Relaxed point defects in InGa15As16 (P3m1)

Each is one defect in a periodic cell, named by the atoms that it adds and removes. Nearby atoms may have rearranged, and its site needn't be the most stable one. Unless it was free, the lattice is the bulk crystal's, which may come from another functional.

One interstitial In atom (As48Ga45In4, charge +1), relaxed in r2SCAN:
97
Lattice="0 0 13.2404 12.0412 6.952 0 0 13.904 0" pbc="T T T"
Ga 1.992 3.519 0.032
In 4.014 6.931 0.023
Ga 8.027 6.955 0.006
Ga 5.997 10.415 0.01
Ga 4.047 13.864 0.032
In 8.009 13.91 0.025
Ga 12.019 13.88 0.009
Ga 10.043 17.371 0.006
Ga 2.007 10.313 0.054
Ga 9.94 10.481 0.054
Ga 6.123 17.436 0.058
In 11.979 20.818 0.08
As 1.996 3.476 2.499
As 6.035 3.483 2.511
As 8.023 6.948 2.474
As 2.002 10.399 2.509
As 6 10.423 2.476
As 10.007 10.438 2.509
As 4.009 13.892 2.498
As 12.027 13.886 2.476
As 10.03 17.376 2.475
As 4.01 6.941 2.617
As 8.017 13.904 2.618
As 12.031 6.946 2.658
Ga 4.008 2.314 3.305
Ga 1.979 5.789 3.346
Ga 6.03 5.791 3.35
Ga 9.994 5.77 3.349
Ga 7.995 9.259 3.306
Ga 12.018 9.293 3.349
Ga 2.014 12.715 3.349
Ga 6.002 12.723 3.347
Ga 8.03 16.231 3.349
Ga 12.016 16.198 3.305
Ga 4.011 9.265 3.352
Ga 10.028 12.745 3.353
As 1.992 5.798 5.806
As 6.026 5.797 5.804
As 4.016 9.259 5.806
As 8.003 9.258 5.765
As 12.022 9.282 5.813
As 2.01 12.721 5.813
As 6.017 12.728 5.807
As 10.028 12.751 5.807
As 4.013 16.219 5.775
As 8.036 16.222 5.804
As 12.021 16.202 5.765
As 10.005 19.678 5.81
Ga 2.009 3.48 6.593
Ga 4.015 6.942 6.63
Ga 8.024 6.96 6.628
Ga 1.993 10.388 6.58
Ga 6.019 10.416 6.627
Ga 9.994 10.432 6.581
Ga 4.02 13.9 6.596
Ga 8.022 13.906 6.629
Ga 12.034 13.904 6.628
Ga 6.03 17.382 6.578
Ga 10.043 17.367 6.63
Ga 12.03 20.846 6.584
As 1.991 10.283 9.034
As 9.903 10.485 9.035
As 6.109 17.429 9.033
As 2.009 3.495 9.06
As 4.023 6.926 9.105
As 8.031 6.981 9.085
As 6.003 10.412 9.084
As 4.03 13.895 9.064
As 8.009 13.922 9.104
As 12.02 13.892 9.085
As 10.063 17.368 9.086
As 12.011 20.836 9.071
Ga 11.881 9.369 9.82
Ga 2.009 12.554 9.823
Ga 4.153 2.401 9.876
Ga 1.981 5.797 9.899
Ga 6.046 5.803 9.907
Ga 9.998 5.773 9.901
Ga 4.018 9.238 9.906
Ga 6.01 12.72 9.899
Ga 10.007 12.765 9.906
Ga 8.05 16.237 9.907
Ga 7.977 9.268 9.954
Ga 12.016 16.177 9.953
In 1.981 15.044 11.097
As 1.909 5.758 12.351
As 6.11 5.759 12.356
As 4.015 9.337 12.354
As 7.998 9.269 12.415
As 11.941 9.401 12.397
As 2.071 12.587 12.397
As 5.943 12.673 12.351
As 10.089 12.709 12.353
As 12.029 16.189 12.415
As 8.045 16.312 12.357
As 9.925 19.63 12.353
As 4.107 2.37 12.455

As in place of one In atom (As49Ga45In2, charge +1, atomic moments summing to 0.6 μB), relaxed in r2SCAN:
96
Lattice="0 0 13.2404 12.0412 6.952 0 0 13.904 0" pbc="T T T"
Ga 2.034 3.454 0.02
Ga 0.003 6.927 0.01
In 4.018 6.953 0.008
Ga 8.046 6.978 0.021
Ga 1.982 10.424 0.022
Ga 6.004 10.439 0.01
Ga 10.023 10.402 0.021
As 0.01 13.904 0.009
Ga 4.012 13.934 0.02
In 8.032 13.903 0.008
Ga 6.05 17.394 0.01
Ga 10.069 17.377 0.02
As 2.014 3.482 2.484
As 6.027 3.479 2.48
As 0.001 6.948 2.48
As 8.024 6.954 2.484
As 2.01 10.423 2.485
As 6.019 10.43 2.48
As 10.032 10.432 2.484
As 4.023 13.907 2.484
As 10.035 17.374 2.484
As 0.002 0.001 2.623
As 4.016 6.953 2.612
As 8.03 13.905 2.612
Ga 4.015 2.319 3.315
Ga 1.99 5.792 3.346
Ga 6.025 5.78 3.346
Ga 9.993 5.77 3.336
Ga 4.017 9.281 3.347
Ga 8.02 9.27 3.316
Ga 12.04 9.313 3.335
Ga 2.043 12.723 3.335
Ga 6.011 12.731 3.346
Ga 10.046 12.743 3.347
Ga 8.018 16.233 3.346
Ga 12.038 16.215 3.316
As 0.003 2.327 5.795
As 4.019 2.319 5.779
As 2.004 5.79 5.809
As 6.029 5.789 5.809
As 0.002 9.264 5.78
As 4.015 9.276 5.81
As 8.025 9.271 5.78
As 2.017 12.741 5.795
As 6.018 12.742 5.809
As 10.042 12.741 5.81
As 8.029 16.227 5.809
As 10.027 19.692 5.797
Ga 2.021 3.472 6.615
Ga 0.005 6.955 6.624
Ga 4.02 6.952 6.629
Ga 8.032 6.961 6.616
Ga 2.004 10.424 6.614
Ga 6.029 10.427 6.624
Ga 10.032 10.423 6.615
Ga 0.005 13.904 6.577
Ga 4.021 13.913 6.613
Ga 8.034 13.905 6.629
Ga 6.023 17.378 6.625
Ga 10.047 17.375 6.615
As 2.018 3.469 9.082
As 6.013 3.471 9.083
As 0.002 6.964 9.083
As 4.016 6.953 9.108
As 8.035 6.964 9.083
As 1.995 10.426 9.081
As 6.033 10.422 9.083
As 10.029 10.416 9.082
As 0.004 13.904 9.055
As 4.014 13.916 9.081
As 8.031 13.904 9.108
As 10.049 17.378 9.082
Ga 4.011 2.316 9.934
Ga 1.987 5.784 9.895
Ga 6.035 5.783 9.895
Ga 10.036 5.794 9.868
Ga 4.01 9.288 9.894
Ga 8.024 9.268 9.934
Ga 12.04 9.264 9.868
Ga 2.003 12.746 9.867
Ga 6.002 12.734 9.894
Ga 10.048 12.732 9.894
Ga 8.025 16.24 9.896
Ga 12.037 16.219 9.934
As 0.004 2.353 12.356
As 1.918 5.716 12.353
As 6.138 5.755 12.353
As 0.003 9.249 12.408
As 8.013 9.278 12.408
As 3.991 9.388 12.352
As 2.042 12.727 12.356
As 5.911 12.705 12.352
As 10.127 12.662 12.352
As 4.035 16.232 12.407
As 8.053 16.338 12.353
As 10.004 19.678 12.355

As in place of one In atom (As129Ga120In7, charge +2), relaxed in r2SCAN:
256
Lattice="-12.0412 -6.952 -13.2404 -12.0412 -6.952 13.2404 -8.0275 13.904 -13.2404" pbc="T T T"
Ga -18.009 5.759 -23.183
As -20.065 2.306 -20.702
As -18.071 5.8 -20.713
Ga -22.062 3.473 -19.876
Ga -18.066 3.473 -19.871
Ga -16.054 6.96 -19.874
As -20.074 0.008 -17.395
As -16.054 -0.003 -17.377
As -22.064 3.475 -17.414
As -18.072 3.474 -17.408
As -14.033 3.471 -17.397
As -16.061 6.962 -17.412
Ga -18.077 -1.162 -16.58
Ga -14.031 -1.162 -16.583
Ga -24.081 2.336 -16.591
Ga -16.053 2.337 -16.588
Ga -18.052 5.787 -16.586
Ga -14.064 5.791 -16.59
Ga -12.049 9.288 -16.584
Ga -20.071 2.319 -16.549
As -16.077 -4.62 -14.071
As -13.937 -1.255 -14.126
As -26.23 -1.213 -14.128
As -22.017 -1.203 -14.123
As -18.153 -1.197 -14.125
As -28.066 2.331 -14.072
As -20.064 2.321 -14.074
As -12.04 2.306 -14.062
As -24.072 2.413 -14.136
As -16.035 2.402 -14.132
As -17.971 5.744 -14.132
As -14.114 5.762 -14.132
As -16.046 9.272 -14.074
As -12.014 9.419 -14.127
As -10.03 12.743 -14.075
Ga -18.044 3.47 -13.252
Ga -22.076 -3.471 -13.242
Ga -18.093 -3.456 -13.234
Ga -14.086 -3.504 -13.199
Ga -28.094 0.047 -13.2
In -24.116 0.003 -13.225
Ga -20.083 0 -13.241
In -16.042 -0.021 -13.226
Ga -12.042 -0.014 -13.229
Ga -26.048 3.496 -13.237
Ga -22.071 3.48 -13.245
Ga -14.043 3.486 -13.241
Ga -16.046 6.946 -13.247
In -12.023 6.977 -13.224
Ga -9.987 10.402 -13.201
As -16.077 -6.945 -10.752
As -26.09 -3.477 -10.764
As -22.074 -3.472 -10.769
As -18.074 -3.47 -10.763
As -20.073 0.001 -10.765
As -12.042 -0.002 -10.762
As -22.077 3.478 -10.768
As -18.06 3.478 -10.774
As -14.054 3.477 -10.765
As -10.033 3.475 -10.768
As -16.058 6.949 -10.77
As -8.033 6.938 -10.763
As -12.043 -6.952 -10.739
As -14.068 -3.459 -10.747
As -10.016 -3.461 -10.749
As -28.075 0.006 -10.747
As -10.041 10.403 -10.749
As -24.083 0.005 -10.627
As -16.06 0.003 -10.627
As -12.05 6.945 -10.625
Ga -14.107 -8.144 -9.94
Ga -24.078 -4.638 -9.943
Ga -20.078 -4.613 -9.893
Ga -16.077 -4.625 -9.922
Ga -12.043 -4.568 -9.942
Ga -26.082 -1.179 -9.885
Ga -22.063 -1.167 -9.901
Ga -18.084 -1.161 -9.897
Ga -14.038 -1.139 -9.885
Ga -10.047 -1.142 -9.887
Ga -24.076 2.339 -9.891
Ga -20.067 2.323 -9.94
Ga -16.062 2.342 -9.9
Ga -12.044 2.324 -9.94
Ga -8.029 2.34 -9.898
Ga -18.05 5.784 -9.91
Ga -14.078 5.781 -9.896
Ga -10.029 5.778 -9.895
Ga -8.031 9.247 -9.918
Ga -12.068 9.271 -9.89
As -14.034 -8.104 -7.472
As -24.082 -4.635 -7.473
As -16.058 -4.63 -7.465
As -12.037 -4.646 -7.472
As -8.019 -4.63 -7.465
As -20.062 2.316 -7.465
As -12.04 2.316 -7.47
As -22.079 -8.118 -7.428
As -18.051 -8.114 -7.431
As -28.093 -4.627 -7.431
As -20.07 -4.627 -7.431
As -26.094 -1.165 -7.429
As -22.069 -1.164 -7.437
As -18.069 -1.163 -7.434
As -14.039 -1.161 -7.429
As -10.04 -1.161 -7.43
As -24.073 2.328 -7.427
As -16.054 2.325 -7.433
As -8.03 2.324 -7.434
As -22.084 5.786 -7.438
As -18.046 5.787 -7.442
As -14.058 5.79 -7.429
As -10.03 5.785 -7.433
As -6.026 5.785 -7.434
As -12.04 9.277 -7.433
Ga -20.064 6.952 -6.673
Ga -20.067 -6.952 -6.611
Ga -12.037 -6.951 -6.615
Ga -24.08 -6.944 -6.622
Ga -16.047 -6.943 -6.632
Ga -26.075 -3.484 -6.616
Ga -22.084 -3.482 -6.616
Ga -18.06 -3.479 -6.613
Ga -14.05 -3.483 -6.634
Ga -10.023 -3.481 -6.631
Ga -24.077 0 -6.617
Ga -20.069 0.004 -6.621
Ga -16.056 -0.001 -6.616
Ga -12.039 0.01 -6.613
Ga -8.022 0.001 -6.612
Ga -26.084 3.477 -6.622
Ga -22.056 3.474 -6.618
Ga -18.065 3.474 -6.619
Ga -14.037 3.469 -6.623
Ga -10.042 3.468 -6.615
Ga -6.015 3.467 -6.619
Ga -12.041 6.947 -6.616
Ga -8.027 6.944 -6.613
Ga -4.012 6.947 -6.617
Ga -16.055 6.959 -6.615
Ga -14.05 10.425 -6.62
As -18.07 -10.43 -4.16
As -24.082 -6.938 -4.16
As -16.05 -6.94 -4.169
As -22.088 -3.484 -4.156
As -18.053 -3.483 -4.154
As -14.054 -3.482 -4.17
As -10.031 -3.483 -4.168
As -6.034 -3.482 -4.163
As -20.069 0.009 -4.159
As -12.038 0.015 -4.154
As -14.038 3.47 -4.161
As -10.048 3.469 -4.155
As -6.012 3.473 -4.157
As -22.069 -10.435 -4.139
As -20.071 -6.953 -4.133
As -12.043 -6.951 -4.144
As -24.08 0.004 -4.139
As -16.056 0.005 -4.136
As -8.024 0.002 -4.134
As -4.011 0.012 -4.14
As -22.066 3.474 -4.143
As -18.075 3.477 -4.144
As -16.064 6.963 -4.14
As -12.047 6.952 -4.138
Ga -18.083 5.804 -3.367
Ga -20.062 -11.58 -3.308
Ga -22.094 -8.112 -3.34
Ga -18.047 -8.113 -3.344
Ga -14.064 -8.118 -3.346
Ga -24.084 -4.634 -3.294
Ga -20.072 -4.617 -3.336
Ga -16.051 -4.632 -3.303
Ga -12.045 -4.617 -3.341
Ga -8.034 -4.635 -3.31
Ga -22.065 -1.168 -3.343
Ga -18.074 -1.165 -3.341
Ga -14.032 -1.164 -3.344
Ga -10.046 -1.167 -3.34
Ga -6.01 -1.171 -3.34
Ga -20.071 2.312 -3.311
Ga -16.054 2.34 -3.344
Ga -12.044 2.319 -3.294
Ga -8.03 2.337 -3.339
Ga -4.02 2.324 -3.304
Ga -14.066 5.783 -3.345
Ga -10.029 5.784 -3.338
As -22.189 -8.205 -0.885
As -17.976 -8.151 -0.891
As -14.127 -8.158 -0.891
As -20.076 -4.558 -0.881
As -12.039 -4.529 -0.886
As -21.998 -1.214 -0.889
As -18.139 -1.218 -0.887
As -13.969 -1.188 -0.888
As -10.093 -1.204 -0.885
As -5.879 -1.21 -0.885
As -8.033 2.415 -0.886
As -16.084 2.464 -0.888
As -24.077 -11.585 -0.833
As -16.048 -4.635 -0.829
As -20.069 2.284 -0.835
As -12.048 2.317 -0.822
As -18.065 5.796 -0.833
Ga -22.026 -10.454 0.039
In -20.081 -6.981 0.019
Ga -16.048 -6.956 -0.004
In -12.035 -6.95 0.013
Ga -22.07 -3.481 -0.001
Ga -18.065 -3.489 -0.001
Ga -14.043 -3.462 -0.002
Ga -10.031 -3.472 -0.003
Ga -6.011 -3.472 0.01
Ga -20.068 -0.045 0.005
In -16.066 0.022 0.014
Ga -12.03 -0.011 0
In -7.995 0.002 0.017
Ga -4.007 0.047 0.036
Ga -18.107 3.451 0.036
Ga -14.056 3.476 0.008
As -18.05 -10.423 2.478
As -16.053 -6.955 2.472
As -18.064 -3.477 2.475
As -14.048 -3.475 2.473
As -10.037 -3.475 2.474
As -6.026 -3.477 2.48
As -12.041 -0.007 2.476
As -18.059 3.449 2.49
As -20.063 -6.952 2.617
As -12.044 -6.95 2.616
As -16.055 -0.006 2.613
As -8.032 0.003 2.615
Ga -20.052 -11.577 3.319
Ga -18.04 -8.115 3.348
Ga -14.067 -8.12 3.336
Ga -16.056 -4.636 3.299
Ga -12.044 -4.612 3.336
Ga -8.038 -4.64 3.307
Ga -18.078 -1.171 3.343
Ga -14.031 -1.172 3.342
Ga -10.053 -1.17 3.346
Ga -6.03 -1.175 3.353
Ga -16.034 2.318 3.352
As -18.049 -8.109 5.813
As -16.055 -4.636 5.775
As -12.04 -4.619 5.802
As -8.025 -4.634 5.78
As -14.04 -1.166 5.81
Ga -16.045 -6.943 6.625
Ga -14.055 -3.486 6.622
Ga -10.026 -3.484 6.626
As -12.046 -6.951 9.059
As -14.054 -3.485 9.098
Ga -14.039 -8.103 9.872
Ga -12.042 -4.648 9.874
As -12.04 -6.952 13.237

As in place of one Ga atom (As129Ga119In8, charge +2), relaxed in r2SCAN:
256
Lattice="-12.0412 -6.952 -13.2404 -12.0412 -6.952 13.2404 -8.0275 13.904 -13.2404" pbc="T T T"
In -20.065 6.952 -26.47
As -20.075 6.946 -23.863
Ga -18.053 5.771 -23.157
As -20.068 2.308 -20.716
As -18.056 5.755 -20.689
As -16.036 9.255 -20.715
Ga -18.066 3.437 -19.853
Ga -22.053 3.471 -19.858
Ga -20.045 6.886 -19.824
Ga -16.082 6.896 -19.823
As -20.068 0.009 -17.401
As -16.052 -0.001 -17.386
As -22.07 3.462 -17.4
As -18.075 3.459 -17.397
As -14.038 3.464 -17.403
As -20.075 6.924 -17.366
As -16.058 6.936 -17.382
As -14.039 10.431 -17.382
Ga -18.072 -1.161 -16.585
Ga -14.034 -1.165 -16.584
Ga -24.093 2.328 -16.585
Ga -16.055 2.329 -16.582
Ga -18.055 5.763 -16.559
Ga -14.043 5.77 -16.576
Ga -12.02 9.273 -16.574
Ga -20.075 2.312 -16.541
Ga -16.001 9.234 -16.55
As -16.051 -4.632 -14.063
As -26.169 -1.205 -14.134
As -21.994 -1.204 -14.131
As -18.144 -1.206 -14.132
As -13.969 -1.205 -14.129
As -28.087 2.315 -14.08
As -20.067 2.314 -14.069
As -12.039 2.315 -14.069
As -24.08 2.412 -14.13
As -16.052 2.414 -14.13
As -22.159 5.741 -14.126
As -17.98 5.741 -14.117
As -14.124 5.744 -14.127
As -12.034 9.363 -14.125
As -10.114 12.696 -14.126
Ga -28.093 -0.007 -13.258
Ga -12.042 -0.012 -13.256
Ga -26.079 3.478 -13.253
Ga -22.068 -3.469 -13.247
Ga -18.062 -3.469 -13.245
Ga -14.037 -3.47 -13.25
In -24.08 0 -13.226
Ga -20.067 -0.01 -13.247
In -16.057 0.001 -13.228
Ga -22.076 3.471 -13.244
Ga -18.055 3.468 -13.243
Ga -14.05 3.474 -13.246
Ga -16.049 6.94 -13.25
In -12.035 6.95 -13.22
Ga -14.03 10.433 -13.246
Ga -10.03 10.429 -13.245
As -16.06 -6.959 -10.767
As -26.096 -3.478 -10.771
As -22.073 -3.474 -10.771
As -18.069 -3.47 -10.768
As -14.053 -3.469 -10.766
As -10.038 -3.474 -10.809
As -28.1 -0.012 -10.771
As -20.072 -0.003 -10.771
As -12.05 0 -10.771
As -22.079 3.48 -10.767
As -18.062 3.48 -10.768
As -14.057 3.48 -10.77
As -10.032 3.482 -10.774
As -8.03 6.947 -10.772
As -16.058 6.952 -10.773
As -10.039 10.425 -10.768
As -24.083 -0.003 -10.627
As -16.061 0.005 -10.629
As -12.044 6.952 -10.623
Ga -16.066 -4.638 -9.951
Ga -12.033 -4.608 -9.968
Ga -10.054 -1.178 -9.967
Ga -12.043 2.328 -9.956
Ga -14.076 -8.127 -9.904
Ga -24.082 -4.634 -9.95
Ga -20.073 -4.612 -9.897
Ga -26.104 -1.173 -9.91
Ga -22.06 -1.17 -9.9
Ga -18.084 -1.162 -9.9
Ga -14.043 -1.16 -9.912
Ga -24.078 2.331 -9.906
Ga -20.069 2.318 -9.942
Ga -16.062 2.341 -9.901
Ga -8.03 2.347 -9.906
Ga -18.05 5.789 -9.902
Ga -14.07 5.788 -9.903
Ga -10.022 5.789 -9.901
Ga -12.047 9.286 -9.898
Ga -8.03 9.266 -9.946
As -24.083 -4.627 -7.478
As -16.039 -4.642 -7.476
As -20.075 2.319 -7.472
As -12.026 2.309 -7.479
As -16.05 9.27 -7.473
As -22.082 -8.11 -7.436
As -18.055 -8.114 -7.438
As -14.058 -8.1 -7.437
As -28.093 -4.635 -7.438
As -20.059 -4.624 -7.434
As -12.058 -4.644 -7.445
As -22.069 -1.165 -7.436
As -18.075 -1.161 -7.437
As -26.102 -1.148 -7.442
As -14.063 -1.149 -7.446
As -10.037 -1.138 -7.445
As -24.094 2.318 -7.439
As -16.06 2.332 -7.438
As -8.041 2.32 -7.437
As -22.073 5.79 -7.434
As -18.05 5.792 -7.439
As -14.048 5.785 -7.44
As -10.026 5.787 -7.437
As -6.032 5.779 -7.437
As -12.032 9.286 -7.437
Ga -24.083 -6.939 -6.624
Ga -20.067 -6.95 -6.616
Ga -16.064 -6.947 -6.605
Ga -26.085 -3.481 -6.621
Ga -22.079 -3.484 -6.618
Ga -18.046 -3.476 -6.616
As -10.029 -3.48 -6.618
Ga -14.088 -3.435 -6.59
Ga -5.986 -3.437 -6.583
Ga -24.077 -0.008 -6.609
Ga -20.072 0.011 -6.619
Ga -16.079 0.014 -6.612
Ga -12.099 0.016 -6.589
Ga -7.96 0.009 -6.583
Ga -22.07 3.476 -6.616
Ga -18.073 3.477 -6.619
Ga -14.039 3.464 -6.621
Ga -10.042 3.477 -6.604
Ga -6.01 3.46 -6.616
Ga -20.057 6.953 -6.616
Ga -16.048 6.957 -6.624
Ga -12.038 6.953 -6.623
Ga -8.025 6.951 -6.617
Ga -14.048 10.423 -6.625
As -22.068 -10.433 -4.162
As -18.073 -10.433 -4.165
As -24.085 -6.941 -4.164
As -16.067 -6.942 -4.151
As -22.091 -3.485 -4.16
As -18.057 -3.48 -4.158
As -20.07 0.014 -4.161
As -4.008 0.018 -4.154
As -22.063 3.473 -4.158
As -18.076 3.474 -4.161
As -14.042 3.476 -4.162
As -10.046 3.474 -4.152
As -6.005 3.473 -4.158
As -16.058 6.966 -4.165
As -20.073 -6.949 -4.142
As -14.085 -3.471 -4.146
As -10.033 -3.478 -4.125
As -24.078 -0.005 -4.139
As -16.064 0.008 -4.14
As -12.068 0.027 -4.146
As -8.007 0.013 -4.126
As -12.044 6.951 -4.147
Ga -22.093 -8.116 -3.352
Ga -12.107 -4.656 -3.353
Ga -10.052 -1.092 -3.354
Ga -20.07 -11.584 -3.317
Ga -18.065 -8.122 -3.341
Ga -14.089 -8.136 -3.336
Ga -24.085 -4.64 -3.302
Ga -20.076 -4.617 -3.342
Ga -16.081 -4.642 -3.288
Ga -22.057 -1.172 -3.343
Ga -18.081 -1.163 -3.342
Ga -14.06 -1.156 -3.32
Ga -5.991 -1.157 -3.318
Ga -20.069 2.318 -3.303
Ga -16.06 2.343 -3.344
Ga -12.049 2.343 -3.292
Ga -4.01 2.325 -3.294
Ga -8.024 2.358 -3.333
Ga -18.051 5.791 -3.346
Ga -14.067 5.794 -3.349
Ga -10.025 5.794 -3.342
As -24.087 -11.494 -0.897
As -22.156 -8.152 -0.896
As -17.982 -8.157 -0.886
As -20.067 -4.537 -0.888
As -12.031 -4.536 -0.902
As -21.993 -1.207 -0.891
As -18.144 -1.206 -0.891
As -13.974 -1.203 -0.877
As -10.113 -1.213 -0.903
As -5.932 -1.201 -0.875
As -16.053 2.415 -0.892
As -8.025 2.417 -0.885
As -17.979 5.748 -0.891
As -16.057 -4.636 -0.821
As -8.026 -4.632 -0.838
As -20.066 2.314 -0.831
As -12.04 2.319 -0.825
Ga -22.076 -10.428 -0.06
Ga -16.055 -6.963 -0.006
In -12.043 -6.953 0.015
In -20.068 -6.949 0.012
Ga -22.069 -3.474 -0.01
Ga -18.071 -3.469 -0.004
Ga -14.043 -3.473 -0.008
Ga -10.032 -3.475 -0.003
Ga -20.067 -0.011 -0.008
In -16.064 0.007 0.023
Ga -12.042 -0.008 -0.012
In -8.026 0.004 0.016
Ga -4.001 -0.003 -0.001
Ga -18.055 3.479 -0.016
Ga -14.055 3.482 -0.007
As -18.054 -10.423 2.474
As -16.052 -6.955 2.47
As -18.064 -3.471 2.473
As -14.044 -3.476 2.468
As -10.039 -3.472 2.47
As -6.02 -3.477 2.469
As -12.038 -0.005 2.465
As -18.062 3.47 2.463
As -20.066 -6.948 2.619
As -12.045 -6.947 2.614
As -16.054 -0.001 2.619
As -8.031 0.003 2.614
Ga -20.082 -11.582 3.231
Ga -18.041 -8.114 3.333
Ga -14.064 -8.118 3.345
Ga -16.057 -4.634 3.294
Ga -12.044 -4.613 3.345
Ga -8.03 -4.633 3.298
Ga -18.082 -1.162 3.341
Ga -14.028 -1.168 3.336
Ga -10.051 -1.163 3.343
Ga -6.013 -1.17 3.339
Ga -16.059 2.335 3.339
As -18.027 -8.104 5.798
As -16.051 -4.631 5.765
As -12.038 -4.625 5.806
As -14.036 -1.162 5.799
Ga -16.025 -6.931 6.628
Ga -14.049 -3.477 6.615
Ga -10.022 -3.478 6.617
Ga -16.053 -0.012 6.619
As -12.042 -6.952 9.098
As -14.06 -3.479 9.076
Ga -14.059 -8.115 9.902
Ga -12.047 -4.619 9.887
